Relaxed structures: Fm-3m CaSe(100) on Fddd Sc2Te3(001)

8 cells of CaSe(100) on 3 of Sc2Te3(001), with [010] along [010]; the film is strained by +4.7% and −1.3% in the plane and −0.4% along its normal. The learned potential PET-MAD placed the film on the substrate, for up to three pairs of terminations. DFT then relaxed up to 6 Å on each side of the interface, with the rest of the substrate held and the rest of the film rigid, and the same atoms of each slab alone.

The interface (56 Ca, 48 Sc, 56 Se and 72 Te atoms), relaxed in r2SCAN+rVV10:
232
Lattice="9.5447 6.7459 0 -11.9241 6.7459 0 0 0 57.6" pbc="T T F"
Te -7.292 4.969 7.174
Te -0.136 4.969 7.174
Te 7.02 4.969 7.174
Te -9.394 8.524 7.178
Te -2.238 8.524 7.178
Te 4.918 8.524 7.178
Sc -2.383 3.379 7.723
Sc 4.774 3.379 7.723
Sc 0.006 10.125 7.723
Sc -5.963 3.374 9.221
Sc 1.194 3.374 9.221
Sc -8.347 6.75 9.221
Sc -1.191 6.75 9.221
Sc 5.965 6.75 9.221
Sc -3.574 10.12 9.221
Te -1.132 1.582 9.428
Te -3.639 5.167 9.429
Te 3.517 5.167 9.429
Te -5.9 8.328 9.428
Te 1.256 8.328 9.428
Te -1.251 11.912 9.429
Te 2.397 1.708 11.345
Te -7.16 5.039 11.345
Te -0.004 5.039 11.345
Te -2.371 8.453 11.345
Te 4.786 8.453 11.345
Te -4.772 11.785 11.345
Sc -2.383 3.376 11.415
Sc 4.773 3.376 11.415
Sc 0.005 10.121 11.415
Te -1.193 1.687 13.423
Te -3.575 5.059 13.423
Te 3.581 5.059 13.423
Te -5.961 8.433 13.423
Te 1.196 8.433 13.423
Te -1.186 11.805 13.423
Sc -5.962 3.373 13.451
Sc 1.194 3.373 13.451
Sc -3.574 10.119 13.451
Sc 0 0 15.489
Sc -2.384 3.373 15.47
Sc 4.772 3.373 15.47
Te -7.172 5.084 15.48
Te -0.015 5.085 15.48
Te 7.141 5.085 15.48
Sc -4.768 6.746 15.489
Sc 2.388 6.746 15.489
Te -9.52 8.407 15.48
Te -2.364 8.407 15.48
Te 4.792 8.407 15.48
Sc 0.004 10.119 15.47
Te -1.191 1.685 17.537
Sc -5.962 3.373 17.509
Sc 1.194 3.373 17.509
Te -3.576 5.061 17.537
Te 3.58 5.061 17.537
Te -5.959 8.431 17.537
Te 1.197 8.431 17.537
Sc -3.574 10.119 17.509
Te -1.188 11.806 17.537
Sc 0 0 19.632
Te 2.386 1.688 19.604
Te -7.154 5.058 19.604
Te 0.003 5.058 19.604
Te 7.159 5.058 19.604
Sc -4.768 6.746 19.632
Sc 2.388 6.746 19.632
Te -2.382 8.434 19.604
Te 4.774 8.434 19.604
Te -1.21 1.712 21.661
Sc -5.962 3.373 21.652
Sc 1.194 3.373 21.652
Te -3.558 5.034 21.661
Te 3.598 5.034 21.661
Sc -8.346 6.746 21.671
Sc -1.19 6.746 21.671
Sc 5.967 6.746 21.671
Te -5.978 8.457 21.661
Te 1.179 8.457 21.661
Sc -3.574 10.119 21.652
Te -1.17 11.78 21.661
Sc 0 0 23.69
Te 2.387 1.686 23.718
Te -7.155 5.06 23.718
Te 0.001 5.06 23.718
Te 7.158 5.06 23.718
Sc -4.768 6.746 23.69
Sc 2.388 6.746 23.69
Te -2.381 8.432 23.718
Te 4.776 8.432 23.718
Te -1.227 1.732 25.692
Te 1.231 8.408 25.727
Te -1.168 11.783 25.653
Te -3.576 5.079 25.781
Te 3.614 5.059 25.765
Sc -8.367 6.735 25.771
Sc -1.164 6.744 25.789
Sc 5.977 6.767 25.79
Te -5.981 8.411 25.786
Sc 9.511 6.736 27.67
Sc -0.016 10.089 27.705
Te 2.301 1.673 27.841
Sc -2.299 3.487 27.842
Te -7.209 4.982 27.846
Sc 2.524 6.78 27.828
Te -2.448 8.482 27.769
Te -4.748 11.704 27.761
Sc -4.836 6.718 27.868
Sc -7.2 10.056 27.868
Te 0.087 5.172 27.961
Te 4.928 8.472 27.968
Te -1.489 11.601 29.602
Te -1.039 1.789 29.72
Te 1.354 8.541 29.726
Sc -8.702 6.498 29.782
Sc 6.303 6.698 29.802
Sc -1.105 7.066 29.805
Te 3.842 5.161 29.87
Te -3.372 5.259 29.874
Te -6.357 8.157 29.865
Se -9.492 5.906 32.516
Se 7.375 6.513 32.461
Se -0.909 8.11 32.468
Ca -2.519 10.834 32.607
Ca 0.315 1.626 32.682
Ca 1.673 9.836 32.685
Ca -3.792 2.565 32.793
Se 2.765 3.113 32.839
Se -1.301 4.112 32.833
Ca 5.095 4.778 32.849
Se -5.649 4.897 32.841
Ca 1.191 5.643 32.792
Se 3.476 7.479 32.829
Ca -3.295 6.528 32.857
Ca -7.158 7.547 32.935
Se -4.824 9.196 32.896
Se 0.393 1.471 35.64
Ca -9.672 5.777 35.642
Ca 7.546 6.58 35.646
Ca -0.787 8.246 35.646
Se 1.554 9.956 35.642
Se -2.49 10.853 35.588
Se -3.724 2.374 35.692
Ca 2.784 3.191 35.715
Ca -1.344 4.067 35.701
Ca -5.571 4.887 35.717
Se 5.187 4.896 35.728
Se 1.032 5.772 35.691
Se -3.161 6.584 35.733
Ca 3.422 7.45 35.699
Ca -4.89 9.155 35.736
Se -7.3 7.452 35.769
Ca 0.424 1.531 38.63
Ca -3.75 2.374 38.63
Se 2.811 3.218 38.63
Se -1.364 4.061 38.63
Se -5.538 4.904 38.63
Ca 5.197 4.904 38.63
Se -9.712 5.747 38.63
Ca 1.023 5.747 38.63
Ca -3.151 6.59 38.63
Se 7.583 6.59 38.63
Ca -7.325 7.434 38.63
Se 3.409 7.434 38.63
Se -0.765 8.277 38.63
Se -4.939 9.12 38.63
Ca 1.621 9.963 38.63
Ca -2.553 10.807 38.63
Se 0.424 1.531 41.58
Se -3.75 2.374 41.58
Ca 2.811 3.218 41.58
Ca -1.364 4.061 41.58
Ca -5.538 4.904 41.58
Se 5.197 4.904 41.58
Ca -9.712 5.747 41.58
Se 1.023 5.747 41.58
Se -3.151 6.59 41.58
Ca 7.583 6.59 41.58
Se -7.325 7.434 41.58
Ca 3.409 7.434 41.58
Ca -0.765 8.277 41.58
Ca -4.939 9.12 41.58
Se 1.621 9.963 41.58
Se -2.553 10.807 41.58
Ca 0.424 1.531 44.529
Ca -3.75 2.374 44.529
Se 2.811 3.218 44.529
Se -1.364 4.061 44.529
Se -5.538 4.904 44.529
Ca 5.197 4.904 44.529
Se -9.712 5.747 44.529
Ca 1.023 5.747 44.529
Ca -3.151 6.59 44.529
Se 7.583 6.59 44.529
Ca -7.325 7.434 44.529
Se 3.409 7.434 44.529
Se -0.765 8.277 44.529
Se -4.939 9.12 44.529
Ca 1.621 9.963 44.529
Ca -2.553 10.807 44.529
Se 0.423 1.532 47.452
Se -3.751 2.375 47.452
Ca 2.81 3.217 47.495
Ca -1.364 4.061 47.495
Ca -5.538 4.904 47.495
Se 5.195 4.905 47.452
Ca -9.712 5.747 47.495
Se 1.021 5.748 47.452
Se -3.153 6.591 47.452
Ca 7.583 6.59 47.495
Se -7.327 7.435 47.452
Ca 3.409 7.434 47.495
Ca -0.765 8.277 47.495
Ca -4.94 9.12 47.495
Se 1.619 9.964 47.452
Se -2.555 10.808 47.452
Ca 0.425 1.531 50.331
Ca -3.749 2.375 50.331
Ca 5.197 4.904 50.331
Ca 1.023 5.748 50.331
Ca -3.151 6.591 50.331
Ca -7.325 7.434 50.331
Ca 1.621 9.964 50.331
Ca -2.553 10.807 50.331
Se 2.811 3.218 50.444
Se -1.363 4.061 50.444
Se -5.537 4.905 50.444
Se -9.711 5.748 50.444
Se 7.583 6.591 50.444
Se 3.409 7.434 50.444
Se -0.765 8.278 50.444
Se -4.939 9.121 50.444

The strained slab of Fm-3m CaSe(100) alone (56 Ca and 56 Se atoms), relaxed in r2SCAN+rVV10:
112
Lattice="9.5447 6.7459 0 -11.9241 6.7459 0 0 0 32" pbc="T T F"
Se 2.816 3.221 7.136
Se -1.36 4.063 7.135
Se -5.532 4.908 7.136
Se -9.706 5.751 7.136
Se 7.588 6.595 7.137
Se 3.413 7.436 7.136
Se -0.761 8.283 7.136
Se -4.934 9.124 7.136
Ca 0.431 1.53 7.249
Ca 1.03 5.745 7.25
Ca -3.145 6.592 7.249
Ca -7.322 7.44 7.249
Ca 1.625 9.969 7.25
Ca -2.544 10.805 7.25
Ca -3.746 2.377 7.25
Ca 5.204 4.909 7.251
Se 0.429 1.534 10.126
Se -3.746 2.378 10.127
Ca 2.815 3.219 10.085
Ca -1.36 4.064 10.084
Ca -5.534 4.906 10.085
Se 5.2 4.908 10.128
Ca -9.708 5.751 10.085
Se 1.026 5.751 10.127
Se -3.148 6.593 10.128
Ca 7.587 6.594 10.085
Se -7.321 7.438 10.127
Ca 3.415 7.435 10.084
Ca -0.76 8.279 10.085
Ca -4.935 9.123 10.085
Se 1.624 9.967 10.127
Se -2.549 10.81 10.127
Ca 0.43 1.534 13.051
Ca -3.744 2.377 13.051
Se 2.816 3.22 13.051
Se -1.358 4.064 13.051
Se -5.532 4.907 13.051
Ca 5.202 4.907 13.051
Se -9.706 5.75 13.051
Ca 1.028 5.75 13.051
Ca -3.146 6.593 13.051
Se 7.589 6.593 13.051
Ca -7.32 7.437 13.051
Se 3.415 7.437 13.051
Se -0.76 8.28 13.051
Se -4.934 9.123 13.051
Ca 1.627 9.966 13.051
Ca -2.547 10.81 13.051
Se 0.43 1.534 16.001
Se -3.744 2.377 16.001
Ca 2.816 3.22 16.001
Ca -1.358 4.064 16.001
Ca -5.532 4.907 16.001
Se 5.202 4.907 16.001
Ca -9.706 5.75 16.001
Se 1.028 5.75 16.001
Se -3.146 6.593 16.001
Ca 7.589 6.593 16.001
Se -7.32 7.437 16.001
Ca 3.415 7.437 16.001
Ca -0.76 8.28 16.001
Ca -4.934 9.123 16.001
Se 1.627 9.966 16.001
Se -2.547 10.81 16.001
Ca 0.43 1.534 18.95
Ca -3.744 2.377 18.95
Se 2.816 3.22 18.95
Se -1.358 4.064 18.95
Se -5.532 4.907 18.95
Ca 5.202 4.907 18.95
Se -9.706 5.75 18.95
Ca 1.028 5.75 18.95
Ca -3.146 6.593 18.95
Se 7.589 6.593 18.95
Ca -7.32 7.437 18.95
Se 3.415 7.437 18.95
Se -0.76 8.28 18.95
Se -4.934 9.123 18.95
Ca 1.627 9.966 18.95
Ca -2.547 10.81 18.95
Se 0.428 1.535 21.873
Se -3.746 2.378 21.873
Ca 2.816 3.22 21.917
Ca -1.358 4.064 21.917
Ca -5.532 4.907 21.917
Se 5.201 4.908 21.873
Ca -9.706 5.75 21.917
Se 1.027 5.751 21.873
Se -3.147 6.594 21.873
Ca 7.588 6.593 21.917
Se -7.322 7.438 21.873
Ca 3.414 7.437 21.917
Ca -0.76 8.28 21.917
Ca -4.934 9.123 21.917
Se 1.625 9.967 21.873
Se -2.549 10.81 21.873
Ca 0.43 1.534 24.752
Ca -3.744 2.378 24.752
Ca 5.203 4.907 24.752
Ca 1.028 5.75 24.752
Ca -3.146 6.594 24.752
Ca -7.32 7.437 24.752
Ca 1.627 9.967 24.752
Ca -2.547 10.81 24.752
Se 2.817 3.221 24.865
Se -1.358 4.064 24.865
Se -5.532 4.908 24.865
Se -9.706 5.751 24.865
Se 7.589 6.594 24.865
Se 3.415 7.437 24.865
Se -0.759 8.281 24.865
Se -4.933 9.124 24.865
